Relaxed structures from a DFT study of these cases:
- the reaction Al(hfac)2* + F* + Hhfac(g) → Al(hfac)3* + HF(g) at a top Al atom (originally bonded to 2 O and 2 F) on amorphous Al2O3 with 7.2 F per nm²
- the reaction Al(hfac)3* → Al vacancy + Al(hfac)3(g) at a top Al atom (originally bonded to 2 O and 2 F) on amorphous Al2O3 with 7.2 F per nm²
- the reaction Al* + 3 F* → Al vacancy + AlF3(g) at a top Al atom (originally bonded to 2 O and 2 F) on amorphous Al2O3 with 7.2 F per nm²
- the reaction Al* + 3 F* + 3 Hhfac(g) → Al vacancy + Al(hfac)3(g) + 3 HF(g) at a top Al atom (originally bonded to 2 O and 2 F) on amorphous Al2O3 with 7.2 F per nm²
- a top Al atom (originally bonded to 2 O and 2 F) carrying 2 hfac (the surface has 2 F fewer) on amorphous Al2O3 with 7.2 F per nm²
- a top Al atom (originally bonded to 2 O and 2 F) carrying 3 hfac (the surface has 3 F fewer) on amorphous Al2O3 with 7.2 F per nm²

They can include metastable forms and reference structures, such as a clean host or a free molecule. Learned potentials proposed many of the starting structures, and made any amorphous part.

A slab (Al36C15F23H9O59), relaxed in r2SCAN+rVV10 with the first 52 atoms held:
142
Lattice="10.3634 0 0 -0.0736 10.699 0 0 0 30" pbc="T T F"
H 0.559 4.656 6
H 9.607 0.713 6.199
H 5.632 10.403 6.731
O 0.467 5.129 6.829
O 9.748 10.666 6.761
H 9.216 6.821 7.071
O 5.081 10.394 7.52
H 5.85 3.325 7.611
H 1.074 0.032 7.696
O 8.667 6.339 7.703
O 9.895 2.857 7.856
O 7.309 9.059 7.923
O 7.394 1.112 8.008
O 5.21 2.731 8.013
O 2.407 3.369 8.13
Al 9.449 4.684 8.081
Al 1.776 5.05 8.104
O 2.843 6.349 8.106
Al 8.641 10.293 8.097
O 1.708 0.529 8.281
Al 1.059 2.227 8.485
Al 5.694 1.061 8.626
O 7.882 4.029 8.639
O 9.609 8.793 8.656
Al 8.473 2.212 8.85
Al 5.698 9.097 8.78
Al 8.071 7.672 8.858
O 3.776 9.044 9.201
Al 3.864 3.176 9.336
O 0.419 4.942 9.326
O 9.387 0.712 9.424
Al 3.141 7.388 9.432
O 4.031 1.361 9.509
O 6.329 7.542 9.528
Al 2.936 10.63 9.5
O 5.972 10.427 9.972
Al 6.879 4.149 10.114
O 0.801 2.328 10.245
O 5.134 4.168 10.174
Al 10.305 8.272 10.16
O 1.593 7.613 10.329
O 9.011 7.104 10.36
O 7.605 2.534 10.503
O 2.728 4.054 10.619
Al 0.226 0.58 10.739
O 4.096 6.629 10.674
Al 0.954 4.024 10.781
O 1.936 10.629 10.955
O 7.274 5.504 11.122
Al 5.875 6.843 11.183
O 9.971 9.604 11.252
Al 4.009 4.947 11.604
Al 5.915 10.054 11.642
Al 8.881 5.905 11.674
O 10.005 4.496 11.878
Al 1.961 7.31 12.019
Al 8.134 1.845 12.084
O 6.387 8.397 12.164
O 9.826 1.235 12.296
O 2.364 5.719 12.41
O 6.99 0.552 12.512
O 5.279 5.857 12.577
O 4.459 10.598 12.592
O 0.298 7.486 12.663
Al 2.618 10.399 12.703
Al 10.029 9.174 12.918
O 2.823 8.522 12.973
O 3.741 3.965 13.189
O 7.911 3.09 13.285
O 8.67 5.874 13.49
O 0.93 10.177 13.548
O 2.483 1.35 13.595
Al 9.602 4.206 13.721
Al 0.609 1.196 13.849
Al 5.759 0.435 13.864
Al 7.031 8.494 13.939
Al 2.389 5.004 14.047
O 8.809 8.536 13.959
Al 3.665 2.536 14.125
O 0.083 2.792 14.321
Al 5.204 5.875 14.29
Al 10.081 6.882 14.305
O 0.659 5.331 14.374
O 5.345 2.031 14.462
Al 2.841 7.959 14.66
O 6.245 9.797 14.707
Al 6.954 3.054 14.804
O 3.517 6.316 14.791
O 6.523 7.015 14.76
O 6.179 4.625 15.087
Al 7.713 5.689 15.119
F 1.147 7.784 15.145
F 2.729 3.541 15.28
O 8.633 4.167 15.406
F 3.508 9.195 15.523
F 10.283 0.879 15.592
F 9.07 6.693 15.789
O 7.751 1.914 15.948
Al 9.488 2.556 15.888
O 0.375 3.459 16.915
F 2.794 0.582 16.958
O 5.47 0.83 17.205
O 7.686 10.138 17.285
F 2.256 5.238 17.361
C 4.869 10.418 17.525
Al 7.276 1.225 17.556
F 7.208 6.816 17.592
C 6.931 9.197 17.633
C 5.539 9.226 17.738
C 3.382 10.555 17.868
O 9.138 1.617 18.021
C 1.041 3.272 17.956
F 3.379 3.474 17.976
F 8.965 8.025 18.015
H 4.999 8.343 18.047
F 2.75 9.399 18.049
O 6.742 2.941 18.243
C 2.255 4.191 18.173
C 7.656 7.958 18.169
F 5.336 5.284 18.421
C 10.04 1.537 18.918
C 0.816 2.314 18.939
F 3.38 0.537 19.039
C 6.102 3.209 19.3
O 6.958 0.572 19.366
F 2.283 4.639 19.438
C 5.819 4.696 19.517
F 7.392 7.866 19.484
H 1.519 2.213 19.748
F 6.98 5.283 19.848
F 9.258 10.12 19.76
C 9.861 0.583 20.113
C 6.232 1.041 20.275
C 5.739 2.336 20.317
F 4.954 4.914 20.515
F 0.677 0.332 20.699
F 5.014 9.791 20.921
F 9.077 1.172 21.036
H 5.157 2.683 21.154
C 5.902 0.047 21.399
F 6.931 10.153 21.855
F 5.283 0.639 22.428

A slab (Al36C15F23H9O59), relaxed in r2SCAN+rVV10 with the first 52 atoms held:
142
Lattice="10.3634 0 0 -0.0736 10.699 0 0 0 30" pbc="T T F"
H 0.559 4.656 6
H 9.607 0.713 6.199
H 5.632 10.403 6.731
O 0.467 5.129 6.829
O 9.748 10.666 6.761
H 9.216 6.821 7.071
O 5.081 10.394 7.52
H 5.85 3.325 7.611
H 1.074 0.032 7.696
O 8.667 6.339 7.703
O 9.895 2.857 7.856
O 7.309 9.059 7.923
O 7.394 1.112 8.008
O 5.21 2.731 8.013
O 2.407 3.369 8.13
Al 9.449 4.684 8.081
Al 1.776 5.05 8.104
O 2.843 6.349 8.106
Al 8.641 10.293 8.097
O 1.708 0.529 8.281
Al 1.059 2.227 8.485
Al 5.694 1.061 8.626
O 7.882 4.029 8.639
O 9.609 8.793 8.656
Al 8.473 2.212 8.85
Al 5.698 9.097 8.78
Al 8.071 7.672 8.858
O 3.776 9.044 9.201
Al 3.864 3.176 9.336
O 0.419 4.942 9.326
O 9.387 0.712 9.424
Al 3.141 7.388 9.432
O 4.031 1.361 9.509
O 6.329 7.542 9.528
Al 2.936 10.63 9.5
O 5.972 10.427 9.972
Al 6.879 4.149 10.114
O 0.801 2.328 10.245
O 5.134 4.168 10.174
Al 10.305 8.272 10.16
O 1.593 7.613 10.329
O 9.011 7.104 10.36
O 7.605 2.534 10.503
O 2.728 4.054 10.619
Al 0.226 0.58 10.739
O 4.096 6.629 10.674
Al 0.954 4.024 10.781
O 1.936 10.629 10.955
O 7.274 5.504 11.122
Al 5.875 6.843 11.183
O 9.971 9.604 11.252
Al 4.009 4.947 11.604
Al 5.915 10.054 11.642
Al 8.881 5.905 11.673
O 10.005 4.496 11.878
Al 1.962 7.311 12.019
Al 8.133 1.845 12.084
O 6.387 8.397 12.164
O 9.826 1.235 12.296
O 2.365 5.72 12.41
O 6.99 0.551 12.512
O 5.279 5.857 12.577
O 4.459 10.598 12.592
O 0.299 7.487 12.663
Al 2.618 10.399 12.704
Al 10.029 9.174 12.918
O 2.823 8.523 12.972
O 3.739 3.965 13.191
O 7.91 3.088 13.285
O 8.671 5.875 13.488
O 0.93 10.177 13.548
O 2.482 1.35 13.596
Al 9.604 4.208 13.72
Al 0.608 1.197 13.848
Al 5.759 0.434 13.864
Al 7.032 8.495 13.939
Al 2.39 5.006 14.047
O 8.81 8.536 13.959
Al 3.664 2.537 14.128
O 0.085 2.793 14.319
Al 5.204 5.877 14.291
Al 10.082 6.883 14.305
O 0.66 5.332 14.374
O 5.344 2.03 14.462
Al 2.841 7.962 14.659
O 6.248 9.798 14.709
Al 6.95 3.053 14.802
O 3.518 6.319 14.792
O 6.524 7.015 14.76
O 6.179 4.626 15.085
Al 7.713 5.689 15.117
F 1.148 7.785 15.145
F 2.733 3.539 15.286
O 8.634 4.168 15.403
F 3.507 9.205 15.515
F 10.276 0.881 15.591
F 9.071 6.692 15.788
Al 9.483 2.557 15.882
O 7.747 1.916 15.95
O 0.36 3.451 16.922
F 2.784 0.564 16.994
O 5.459 0.82 17.205
O 7.689 10.153 17.301
F 2.234 5.234 17.359
C 4.87 10.402 17.526
Al 7.263 1.234 17.561
F 7.239 6.824 17.599
C 6.942 9.201 17.64
C 5.55 9.215 17.735
C 3.384 10.521 17.881
O 9.115 1.625 18.044
C 1.023 3.269 17.966
F 3.358 3.487 18.017
F 8.99 8.049 18.004
H 5.017 8.327 18.041
F 2.761 9.357 18.043
O 6.725 2.953 18.225
C 2.226 4.199 18.187
C 7.683 7.969 18.171
F 5.335 5.304 18.357
C 10.017 1.544 18.938
C 0.798 2.314 18.952
F 3.385 0.477 19.07
C 6.064 3.23 19.267
O 6.918 0.592 19.377
F 2.231 4.668 19.445
C 5.786 4.72 19.469
F 7.433 7.875 19.488
H 1.501 2.218 19.763
F 6.943 5.299 19.826
F 9.22 10.141 19.803
C 9.826 0.607 20.144
C 6.16 1.067 20.258
C 5.671 2.364 20.278
F 4.898 4.951 20.442
F 0.635 0.358 20.743
F 5.181 9.679 20.873
F 9.036 1.21 21.052
H 5.061 2.716 21.092
C 5.803 0.089 21.387
F 6.821 10.43 22.068
F 4.927 0.622 22.249

A slab (Al36C15F23H9O59), relaxed in r2SCAN+rVV10 with the first 52 atoms held:
142
Lattice="10.3634 0 0 -0.0736 10.699 0 0 0 30" pbc="T T F"
H 0.559 4.656 6
H 9.607 0.713 6.199
H 5.632 10.403 6.731
O 0.467 5.129 6.829
O 9.748 10.666 6.761
H 9.216 6.821 7.071
O 5.081 10.394 7.52
H 5.85 3.325 7.611
H 1.074 0.032 7.696
O 8.667 6.339 7.703
O 9.895 2.857 7.856
O 7.309 9.059 7.923
O 7.394 1.112 8.008
O 5.21 2.731 8.013
O 2.407 3.369 8.13
Al 9.449 4.684 8.081
Al 1.776 5.05 8.104
O 2.843 6.349 8.106
Al 8.641 10.293 8.097
O 1.708 0.529 8.281
Al 1.059 2.227 8.485
Al 5.694 1.061 8.626
O 7.882 4.029 8.639
O 9.609 8.793 8.656
Al 8.473 2.212 8.85
Al 5.698 9.097 8.78
Al 8.071 7.672 8.858
O 3.776 9.044 9.201
Al 3.864 3.176 9.336
O 0.419 4.942 9.326
O 9.387 0.712 9.424
Al 3.141 7.388 9.432
O 4.031 1.361 9.509
O 6.329 7.542 9.528
Al 2.936 10.63 9.5
O 5.972 10.427 9.972
Al 6.879 4.149 10.114
O 0.801 2.328 10.245
O 5.134 4.168 10.174
Al 10.305 8.272 10.16
O 1.593 7.613 10.329
O 9.011 7.104 10.36
O 7.605 2.534 10.503
O 2.728 4.054 10.619
Al 0.226 0.58 10.739
O 4.096 6.629 10.674
Al 0.954 4.024 10.781
O 1.936 10.629 10.955
O 7.274 5.504 11.122
Al 5.875 6.843 11.183
O 9.971 9.604 11.252
Al 4.009 4.947 11.604
Al 5.916 10.054 11.64
Al 8.881 5.907 11.675
O 10.005 4.498 11.879
Al 1.961 7.311 12.021
Al 8.134 1.845 12.085
O 6.388 8.397 12.157
O 9.827 1.238 12.295
O 2.362 5.718 12.412
O 6.991 0.55 12.512
O 5.279 5.853 12.573
O 4.459 10.601 12.586
O 0.298 7.488 12.665
Al 2.621 10.4 12.702
Al 10.031 9.175 12.918
O 2.826 8.523 12.975
O 3.745 3.972 13.201
O 7.914 3.082 13.294
O 8.671 5.874 13.492
O 0.935 10.18 13.539
O 2.49 1.355 13.594
Al 9.606 4.211 13.722
Al 0.617 1.201 13.839
Al 5.756 0.436 13.859
Al 7.028 8.493 13.931
O 8.807 8.539 13.957
Al 3.667 2.543 14.139
Al 2.387 5.011 14.054
O 0.1 2.801 14.315
Al 5.2 5.865 14.286
Al 10.074 6.888 14.311
O 0.657 5.338 14.381
O 5.35 2.029 14.471
O 6.52 7.009 14.735
Al 2.835 7.968 14.665
O 6.228 9.79 14.699
Al 6.965 3.047 14.822
O 3.517 6.325 14.794
O 6.179 4.62 15.094
Al 7.708 5.689 15.121
F 1.138 7.788 15.147
F 2.73 3.553 15.292
O 8.635 4.165 15.405
F 3.452 9.224 15.54
F 10.29 0.873 15.565
F 9.055 6.7 15.798
Al 9.505 2.554 15.874
O 7.779 1.903 15.964
F 2.827 0.803 16.894
O 0.349 3.43 16.951
O 5.517 0.908 17.224
O 7.629 10.04 17.256
F 2.102 5.308 17.418
F 6.958 6.773 17.449
C 4.835 10.529 17.513
Al 7.342 1.159 17.565
C 6.801 9.161 17.602
C 5.415 9.291 17.704
C 3.435 0.066 17.839
O 9.21 1.46 18.008
C 1 3.281 18.01
F 3.335 3.621 18.016
H 4.812 8.447 18.002
F 2.652 9.66 18.046
F 8.716 7.848 18.139
C 7.398 7.857 18.142
C 2.172 4.259 18.228
O 6.967 2.862 18.359
C 10.091 1.444 18.923
F 5.522 5.231 18.932
F 3.398 0.786 18.986
C 0.796 2.317 18.992
O 7.008 0.441 19.366
F 6.974 7.714 19.41
C 6.488 3.153 19.493
F 2.183 4.703 19.496
F 7.621 5.179 19.544
F 9.371 9.978 19.672
H 1.482 2.256 19.821
C 6.405 4.654 19.755
C 9.972 0.426 20.072
C 6.415 0.938 20.352
C 6.106 2.283 20.504
F 0.81 0.168 20.604
F 6.042 4.945 21.009
F 4.932 9.877 20.996
F 9.206 0.946 21.055
H 5.668 2.657 21.414
C 5.958 10.625 21.439
F 6.973 9.808 21.718
F 5.645 0.524 22.573

A slab (Al36C15F23H9O59), relaxed in r2SCAN+rVV10 with the first 52 atoms held:
142
Lattice="10.3634 0 0 -0.0736 10.699 0 0 0 30" pbc="T T F"
H 0.559 4.656 6
H 9.607 0.713 6.199
H 5.632 10.403 6.731
O 0.467 5.129 6.829
O 9.748 10.666 6.761
H 9.216 6.821 7.071
O 5.081 10.394 7.52
H 5.85 3.325 7.611
H 1.074 0.032 7.696
O 8.667 6.339 7.703
O 9.895 2.857 7.856
O 7.309 9.059 7.923
O 7.394 1.112 8.008
O 5.21 2.731 8.013
O 2.407 3.369 8.13
Al 9.449 4.684 8.081
Al 1.776 5.05 8.104
O 2.843 6.349 8.106
Al 8.641 10.293 8.097
O 1.708 0.529 8.281
Al 1.059 2.227 8.485
Al 5.694 1.061 8.626
O 7.882 4.029 8.639
O 9.609 8.793 8.656
Al 8.473 2.212 8.85
Al 5.698 9.097 8.78
Al 8.071 7.672 8.858
O 3.776 9.044 9.201
Al 3.864 3.176 9.336
O 0.419 4.942 9.326
O 9.387 0.712 9.424
Al 3.141 7.388 9.432
O 4.031 1.361 9.509
O 6.329 7.542 9.528
Al 2.936 10.63 9.5
O 5.972 10.427 9.972
Al 6.879 4.149 10.114
O 0.801 2.328 10.245
O 5.134 4.168 10.174
Al 10.305 8.272 10.16
O 1.593 7.613 10.329
O 9.011 7.104 10.36
O 7.605 2.534 10.503
O 2.728 4.054 10.619
Al 0.226 0.58 10.739
O 4.096 6.629 10.674
Al 0.954 4.024 10.781
O 1.936 10.629 10.955
O 7.274 5.504 11.122
Al 5.875 6.843 11.183
O 9.971 9.604 11.252
Al 4.009 4.947 11.604
Al 5.921 10.051 11.644
Al 8.882 5.906 11.671
O 10.007 4.501 11.874
Al 1.956 7.312 12.025
Al 8.143 1.836 12.072
O 6.393 8.395 12.174
O 9.836 1.235 12.298
O 2.355 5.718 12.409
O 6.999 0.546 12.519
O 5.272 5.866 12.572
O 4.468 10.586 12.601
O 0.292 7.485 12.667
Al 2.623 10.394 12.704
Al 10.026 9.172 12.921
O 2.82 8.518 12.994
O 7.93 3.113 13.233
O 3.731 3.967 13.19
O 8.66 5.872 13.487
O 0.933 10.175 13.542
O 2.494 1.348 13.596
Al 9.586 4.192 13.704
Al 5.771 0.426 13.877
Al 0.629 1.199 13.851
Al 2.372 5 14.046
Al 7.027 8.486 13.96
O 8.81 8.527 13.973
Al 3.669 2.541 14.131
O 0.088 2.795 14.325
Al 5.183 5.873 14.281
Al 10.062 6.881 14.315
O 0.64 5.328 14.374
O 5.345 2.024 14.458
Al 2.829 7.95 14.683
O 6.251 9.792 14.735
Al 6.977 3.044 14.753
O 3.498 6.302 14.798
O 6.504 7.007 14.782
O 6.172 4.602 14.995
Al 7.689 5.666 15.085
F 1.129 7.781 15.157
F 2.725 3.544 15.292
O 8.581 4.129 15.391
F 0.041 0.891 15.604
F 3.53 9.134 15.59
O 7.794 1.799 15.771
F 9.032 6.664 15.803
Al 9.51 2.539 15.891
O 0.233 3.755 16.9
F 2.847 0.445 17.11
O 5.512 0.739 17.206
Al 7.307 1.25 17.408
F 5.271 5.415 17.417
O 7.774 10.161 17.427
C 4.959 10.351 17.648
O 6.578 3.054 17.702
F 1.71 5.883 17.651
O 9.218 1.719 17.772
C 7.06 9.215 17.848
F 3.723 3.99 17.92
F 7.356 6.838 17.895
C 5.674 9.21 17.978
C 3.472 10.438 18
C 0.651 3.782 18.069
F 9.124 8.085 18.099
F 2.91 9.246 18.177
C 4.861 4.574 18.357
C 7.84 8.003 18.381
H 5.164 8.336 18.355
C 1.084 5.164 18.577
F 0.451 10.188 18.578
C 10.124 1.662 18.697
C 5.848 3.44 18.657
F 10.319 5.808 18.924
C 0.633 2.686 18.954
F 3.46 0.407 19.181
O 7.107 1.036 19.315
C 10.335 0.339 19.45
F 4.573 5.289 19.452
F 1.854 5.083 19.668
F 7.697 7.945 19.719
H 1.283 2.659 19.812
C 5.754 2.866 19.917
F 9.165 10.476 19.941
C 6.419 1.669 20.151
F 0.826 0.509 20.47
H 5.138 3.311 20.682
C 6.261 1.019 21.536
F 7.093 -0.001 21.702
F 5.004 0.571 21.687
F 6.49 1.921 22.506
